Relaxed structures: P-3m1 Ta2C(0001) on P4/mmm FePd(100)

5 cells of Ta2C(0001) on 4 of FePd(100), with [1-100] along [010]; the film is strained by +0.5% and −4.0% in the plane and +1.4% along its normal. The learned potential PET-MAD placed the film on the substrate, for up to three pairs of terminations. DFT then relaxed up to 6 Å on each side of the interface, with the rest of the substrate held and the rest of the film rigid, and the same atoms of each slab alone.

The interface (15 C, 20 Fe, 20 Pd and 30 Ta atoms), relaxed in r2SCAN+rVV10:
85
Lattice="-5.3998 0 0 -2.6999 -7.4428 0 0 0 40.32" pbc="T T F"
Pd -6.75 -5.582 6.814
Pd -4.05 -5.582 6.814
Pd -4.05 -1.861 6.814
Pd -1.35 -1.861 6.814
Fe -5.4 -3.721 8.164
Fe -2.7 -3.721 8.164
Fe -2.7 0 8.164
Fe 0 0 8.164
Pd -6.75 -5.582 9.514
Pd -4.05 -5.582 9.514
Pd -4.05 -1.861 9.514
Pd -1.35 -1.861 9.514
Fe -5.4 -3.721 10.864
Fe -2.7 -3.721 10.864
Fe -2.7 0 10.864
Fe 0 0 10.864
Pd -6.75 -5.582 12.214
Pd -4.05 -5.582 12.214
Pd -4.05 -1.861 12.214
Pd -1.35 -1.861 12.214
Fe -5.4 -3.721 13.564
Fe -2.7 -3.721 13.564
Fe -2.7 0 13.564
Fe 0 0 13.564
Pd -6.749 -5.575 14.898
Pd -4.049 -5.592 14.897
Pd -4.05 -1.862 14.896
Pd -1.35 -1.856 14.899
Fe -5.395 -3.721 16.185
Fe -2.708 -3.722 16.186
Fe -5.389 0.001 16.193
Fe -2.708 -0.001 16.194
Pd -6.748 -5.572 17.621
Pd -4.048 -5.589 17.612
Pd -4.049 -1.868 17.622
Pd -1.347 -1.857 17.614
Fe -2.723 -7.441 18.74
Fe -5.401 -3.733 18.763
Fe -2.704 -3.711 18.766
Fe -2.716 0 18.787
Ta -6.705 -5.942 20.742
Ta -4.006 -1.507 20.741
Ta -3.994 -4.49 20.857
Ta -1.294 -2.958 20.858
Ta -1.303 -0.002 20.929
C -4.922 -5.957 22.124
C -2.189 -4.466 22.11
C -4.889 -2.981 22.11
C -2.222 -1.49 22.122
C -4.872 -0.002 22.103
Ta -3.098 -5.954 23.377
Ta -5.812 -4.471 23.365
Ta -3.113 -2.977 23.365
Ta -5.799 -1.494 23.376
Ta -3.123 -0.003 23.361
Ta -6.767 -5.959 25.82
Ta -4.067 -4.471 25.82
Ta -1.367 -2.982 25.82
Ta -4.067 -1.493 25.82
Ta -1.367 -0.005 25.82
C -4.971 -5.959 27.097
C -2.271 -4.471 27.097
C -4.971 -2.982 27.097
C -2.271 -1.493 27.097
C -4.971 -0.005 27.097
Ta -3.174 -5.959 28.375
Ta -5.873 -4.47 28.375
Ta -3.174 -2.981 28.375
Ta -5.873 -1.493 28.375
Ta -3.173 -0.004 28.375
Ta -6.821 -5.967 30.804
Ta -4.121 -4.479 30.804
Ta -1.422 -2.99 30.804
Ta -4.121 -1.501 30.804
Ta -1.422 -0.013 30.804
C -5.028 -5.966 32.087
C -2.328 -4.477 32.087
C -5.028 -2.989 32.087
C -2.328 -1.5 32.087
C -5.028 -0.011 32.087
Ta -3.228 -5.965 33.377
Ta -5.927 -4.476 33.377
Ta -3.228 -2.988 33.377
Ta -5.927 -1.499 33.377
Ta -3.228 -0.01 33.377

The strained slab of P-3m1 Ta2C(0001) alone (15 C and 30 Ta atoms), relaxed in r2SCAN+rVV10:
45
Lattice="-5.3998 0 0 -2.6999 -7.4428 0 0 0 25.6" pbc="T T F"
Ta -3.961 -7.425 6.565
Ta -6.661 -5.937 6.565
Ta -3.961 -4.448 6.565
Ta -1.261 -2.96 6.565
Ta -3.961 -1.471 6.565
C -7.573 -7.421 7.804
C -4.873 -5.932 7.804
C -2.173 -4.444 7.804
C -4.873 -2.955 7.804
C -2.173 -1.467 7.804
Ta -5.79 -7.418 9.059
Ta -3.09 -5.929 9.059
Ta -5.79 -4.441 9.059
Ta -3.09 -2.952 9.059
Ta -5.79 -1.464 9.059
Ta -4.037 -7.438 11.522
Ta -6.737 -5.949 11.522
Ta -4.037 -4.461 11.522
Ta -1.337 -2.972 11.522
Ta -4.037 -1.484 11.522
C -7.64 -7.438 12.8
C -4.941 -5.949 12.8
C -2.241 -4.461 12.8
C -4.941 -2.972 12.8
C -2.241 -1.484 12.8
Ta -5.843 -7.438 14.077
Ta -3.143 -5.949 14.077
Ta -5.843 -4.46 14.077
Ta -3.143 -2.972 14.077
Ta -5.843 -1.483 14.077
Ta -6.791 -5.957 16.507
Ta -4.091 -4.469 16.507
Ta -1.391 -2.98 16.507
Ta -4.091 -1.492 16.507
Ta -1.391 -0.003 16.507
C -4.998 -5.956 17.789
C -2.298 -4.468 17.789
C -4.998 -2.979 17.789
C -2.298 -1.49 17.789
C -4.998 -0.002 17.789
Ta -3.197 -5.955 19.079
Ta -5.897 -4.466 19.079
Ta -3.197 -2.978 19.079
Ta -5.897 -1.489 19.079
Ta -3.197 -0.001 19.079

The interface (15 C, 20 Fe, 20 Pd and 30 Ta atoms), relaxed in r2SCAN+rVV10:
85
Lattice="-5.3998 0 0 -2.6999 -7.4428 0 0 0 40.32" pbc="T T F"
Fe -5.4 -3.721 6.755
Fe -2.7 -3.721 6.755
Fe -2.7 0 6.755
Fe 0 0 6.755
Pd -6.75 -5.582 8.105
Pd -4.05 -5.582 8.105
Pd -4.05 -1.861 8.105
Pd -1.35 -1.861 8.105
Fe -5.4 -3.721 9.455
Fe -2.7 -3.721 9.455
Fe -2.7 0 9.455
Fe 0 0 9.455
Pd -6.75 -5.582 10.805
Pd -4.05 -5.582 10.805
Pd -4.05 -1.861 10.805
Pd -1.35 -1.861 10.805
Fe -5.4 -3.721 12.155
Fe -2.7 -3.721 12.155
Fe -2.7 0 12.155
Fe 0 0 12.155
Pd -6.75 -5.582 13.505
Pd -4.05 -5.582 13.505
Pd -4.05 -1.861 13.505
Pd -1.35 -1.861 13.505
Fe -5.395 -7.441 14.849
Fe -5.401 -3.721 14.832
Fe -2.695 -3.72 14.844
Fe -0.001 -0.002 14.849
Pd -6.746 -5.576 16.196
Pd -4.045 -5.561 16.194
Pd -4.047 -1.871 16.193
Pd -1.348 -1.875 16.197
Fe -5.383 -7.434 17.532
Fe -0.008 -0.006 17.529
Fe -5.405 -3.72 17.562
Fe -2.683 -3.722 17.606
Pd -6.75 -5.617 18.894
Pd -4.016 -5.58 18.891
Pd -4.021 -1.843 18.887
Pd -1.359 -1.844 18.898
Ta -2.733 -3.694 20.936
Ta -2.707 -6.685 21.016
Ta -2.713 -0.699 21.007
Ta -5.403 -5.17 21.085
Ta -5.4 -2.211 21.089
C -6.314 -6.666 22.306
C -3.598 -5.185 22.295
C -6.331 -3.693 22.302
C -3.597 -2.201 22.295
C -0.916 -0.721 22.304
Ta -7.233 -5.18 23.544
Ta -1.834 -2.21 23.54
Ta -4.524 -6.674 23.558
Ta -4.515 -3.695 23.568
Ta -4.523 -0.716 23.562
Ta -2.782 -6.673 26.012
Ta -5.482 -5.184 26.012
Ta -2.782 -3.696 26.012
Ta -5.482 -2.207 26.012
Ta -2.782 -0.719 26.012
C -6.386 -6.673 27.289
C -3.686 -5.184 27.289
C -6.386 -3.696 27.289
C -3.686 -2.207 27.289
C -0.986 -0.719 27.289
Ta -4.588 -6.672 28.567
Ta -1.888 -5.184 28.567
Ta -4.588 -3.695 28.567
Ta -1.888 -2.207 28.567
Ta -4.588 -0.718 28.567
Ta -2.836 -6.681 30.996
Ta -5.536 -5.192 30.996
Ta -2.836 -3.704 30.996
Ta -5.536 -2.215 30.996
Ta -2.836 -0.727 30.996
C -6.443 -6.68 32.279
C -3.743 -5.191 32.279
C -6.443 -3.703 32.279
C -3.743 -2.214 32.279
C -1.043 -0.725 32.279
Ta -4.642 -6.678 33.569
Ta -1.942 -5.19 33.569
Ta -4.642 -3.701 33.569
Ta -1.942 -2.213 33.569
Ta -4.642 -0.724 33.569
